Relaxed structures: Fm-3m ZrB12(100) on Fm-3m Cu(100)

1 cell of ZrB12(100) on 4 of Cu(100), with [01-1] along [011]; the film is strained by −3.4% and −3.4% in the plane and +2.2% along its normal. The learned potential PET-MAD placed the film on the substrate, for up to three pairs of terminations. DFT then relaxed up to 6 Å on each side of the interface, with the rest of the substrate held and the rest of the film rigid, and the same atoms of each slab alone.

The interface (36 B, 28 Cu and 3 Zr atoms), relaxed in r2SCAN+rVV10:
67
Lattice="5.0479 0 0 0 5.0479 0 0 0 35.84" pbc="T T F"
Cu 0 2.523 6.866
Cu 2.524 2.523 6.866
Cu 0 5.047 6.866
Cu 2.524 5.047 6.866
Cu 1.261 1.261 8.584
Cu 3.785 1.261 8.584
Cu 1.261 3.784 8.584
Cu 3.785 3.784 8.584
Cu 0.001 0.001 10.362
Cu 2.525 0.001 10.362
Cu 0.001 2.525 10.362
Cu 2.525 2.525 10.362
Cu 1.262 1.262 12.116
Cu 3.786 1.262 12.116
Cu 1.262 3.786 12.116
Cu 3.786 3.786 12.116
Cu 0 2.523 13.837
Cu 2.524 2.523 13.873
Cu 0 5.047 13.873
Cu 2.524 5.047 13.931
Cu 3.833 1.308 15.636
Cu 1.215 3.737 15.636
Cu 1.208 1.314 15.655
Cu 3.84 3.731 15.655
Cu 2.525 5.046 17.098
Cu 0 2.522 17.63
Cu 2.523 2.521 17.579
Cu 0.002 5.046 17.579
B 1.504 1.017 18.734
B 3.554 4.015 18.732
B 3.16 0.622 19.019
B 1.899 4.409 19.019
B 0.667 1.854 19.928
B 4.389 3.18 19.93
B 4.049 1.514 20.157
B 1.008 3.519 20.157
B 0.042 0.825 21.357
B 1.697 2.478 21.357
B 3.354 2.547 21.356
B 5.022 4.216 21.356
Zr 2.529 5.04 21.544
B 0.891 1.629 22.624
B 4.161 3.41 22.613
B 4.212 1.679 22.66
B 0.843 3.356 22.658
B 1.662 0.854 23.87
B 3.392 0.862 23.87
B 1.664 4.175 23.867
B 3.392 4.181 23.866
B 2.547 1.703 25.137
B 0.819 5.017 25.137
Zr 0.005 2.518 25.205
B 2.538 3.357 25.15
B 4.213 5.03 25.151
B 1.653 0.87 26.373
B 3.389 0.872 26.424
B 1.651 4.182 26.428
B 3.384 4.186 26.446
B 0.835 1.687 27.557
B 4.154 1.658 27.707
B 0.869 3.417 27.712
B 4.121 3.449 27.773
Zr 2.51 0.016 28.591
B 3.202 2.457 28.86
B 0.062 4.375 28.853
B 0.171 1.027 29.017
B 1.5 2.344 29.017

The strained slab of Fm-3m ZrB12(100) alone (36 B and 3 Zr atoms), relaxed in r2SCAN+rVV10:
39
Lattice="5.0479 0 0 0 5.0479 0 0 0 23.04" pbc="T T F"
B 3.11 0.58 6.488
B 1.553 0.965 6.515
B 3.495 4.07 6.528
B 1.937 4.455 6.49
B 0.645 1.872 7.447
B 4.403 3.162 7.457
B 4.04 1.504 7.566
B 1.013 3.525 7.568
B 0.015 0.827 8.843
B 1.691 2.5 8.842
B 3.355 2.513 8.843
B 0.003 4.211 8.843
Zr 2.53 5.035 9.078
B 0.89 1.625 10.12
B 4.16 3.406 10.108
B 4.21 1.674 10.169
B 0.844 3.354 10.167
B 1.662 0.85 11.373
B 3.391 0.858 11.373
B 1.663 4.17 11.37
B 3.391 4.177 11.368
B 2.547 1.698 12.639
B 0.819 5.013 12.64
Zr 0.004 2.514 12.708
B 2.537 3.352 12.653
B 4.213 5.026 12.653
B 1.653 0.866 13.876
B 3.389 0.868 13.927
B 1.651 4.177 13.931
B 3.383 4.182 13.948
B 0.835 1.683 15.06
B 4.154 1.653 15.209
B 0.868 3.413 15.215
B 4.121 3.445 15.276
Zr 2.509 0.011 16.094
B 3.201 2.453 16.362
B 0.062 4.371 16.356
B 0.171 1.022 16.52
B 1.5 2.34 16.519

The interface (36 B, 28 Cu and 3 Zr atoms), relaxed in r2SCAN+rVV10:
67
Lattice="5.0479 0 0 0 5.0479 0 0 0 35.84" pbc="T T F"
Cu 0 2.523 6.782
Cu 2.524 2.523 6.782
Cu 0 5.047 6.782
Cu 2.524 5.047 6.782
Cu 1.261 1.261 8.499
Cu 3.785 1.261 8.499
Cu 1.261 3.784 8.499
Cu 3.785 3.784 8.499
Cu 0.001 0.001 10.277
Cu 2.525 0.001 10.277
Cu 0.001 2.525 10.277
Cu 2.525 2.525 10.277
Cu 1.262 1.262 12.031
Cu 3.786 1.262 12.031
Cu 1.262 3.786 12.031
Cu 3.786 3.786 12.031
Cu 2.53 2.53 13.793
Cu 5.041 2.531 13.796
Cu 2.531 5.041 13.796
Cu 5.041 5.042 13.793
Cu 1.262 1.262 15.536
Cu 3.786 1.262 15.561
Cu 1.261 3.786 15.561
Cu 3.786 3.786 15.637
Cu 0.028 0.027 17.367
Cu 2.497 0.028 17.372
Cu 0.027 2.496 17.373
Cu 2.495 2.497 17.366
B 2.936 1.265 19.173
B 4.627 1.258 19.173
B 1.266 2.941 19.173
B 1.259 4.632 19.173
Zr 3.783 3.786 19.556
B 0.383 0.386 20.459
B 2.126 0.395 20.465
B 0.392 2.13 20.462
B 2.135 2.138 20.46
B 2.912 2.915 21.727
B 4.658 2.912 21.721
B 2.909 4.661 21.723
B 4.654 4.657 21.728
Zr 1.259 1.262 22.91
B 3.779 0.436 23.004
B 3.788 2.092 23.005
B 0.432 3.78 23.005
B 2.087 3.788 23.005
B 2.922 2.924 24.298
B 4.649 2.922 24.297
B 2.917 4.653 24.292
B 4.647 4.651 24.294
B 0.415 0.418 25.504
B 2.14 0.383 25.532
B 0.382 2.142 25.532
B 2.107 2.11 25.507
Zr 3.785 3.787 26.584
B 2.949 1.241 26.807
B 4.619 1.282 26.808
B 1.238 2.954 26.808
B 1.28 4.623 26.806
B 2.27 2.276 28.049
B 0.247 0.249 28.055
B 1.894 0.629 28.217
B 0.623 1.899 28.217
B 4.758 2.803 29.145
B 3.2 3.207 29.087
B 4.365 4.365 29.087
B 2.802 4.768 29.143

The strained slab of Fm-3m ZrB12(100) alone (36 B and 3 Zr atoms), relaxed in r2SCAN+rVV10:
39
Lattice="5.0479 0 0 0 5.0479 0 0 0 23.04" pbc="T T F"
B 4.83 1.094 6.509
B 1.089 4.836 6.509
B 3.153 1.206 6.711
B 1.202 3.159 6.712
Zr 3.828 3.833 6.943
B 2.205 2.211 7.736
B 2.164 0.406 7.804
B 0.401 2.17 7.803
B 0.457 0.463 7.978
B 2.913 2.918 9.09
B 4.659 2.929 9.096
B 2.924 4.665 9.097
B 4.671 4.676 9.153
B 3.758 0.446 10.402
B 3.777 2.103 10.384
B 0.44 3.761 10.403
B 2.097 3.78 10.384
Zr 1.257 1.262 10.494
B 2.921 2.924 11.692
B 4.647 2.922 11.69
B 2.915 4.654 11.686
B 4.645 4.652 11.687
B 0.413 0.418 12.897
B 2.138 0.384 12.925
B 0.38 2.142 12.926
B 2.105 2.11 12.9
Zr 3.784 3.788 13.978
B 2.947 1.241 14.2
B 4.617 1.282 14.201
B 1.236 2.954 14.201
B 1.278 4.623 14.199
B 0.245 0.249 15.448
B 2.268 2.276 15.442
B 1.892 0.63 15.61
B 0.622 1.899 15.611
B 4.756 2.804 16.538
B 3.198 3.207 16.48
B 4.363 4.366 16.48
B 2.8 4.768 16.537
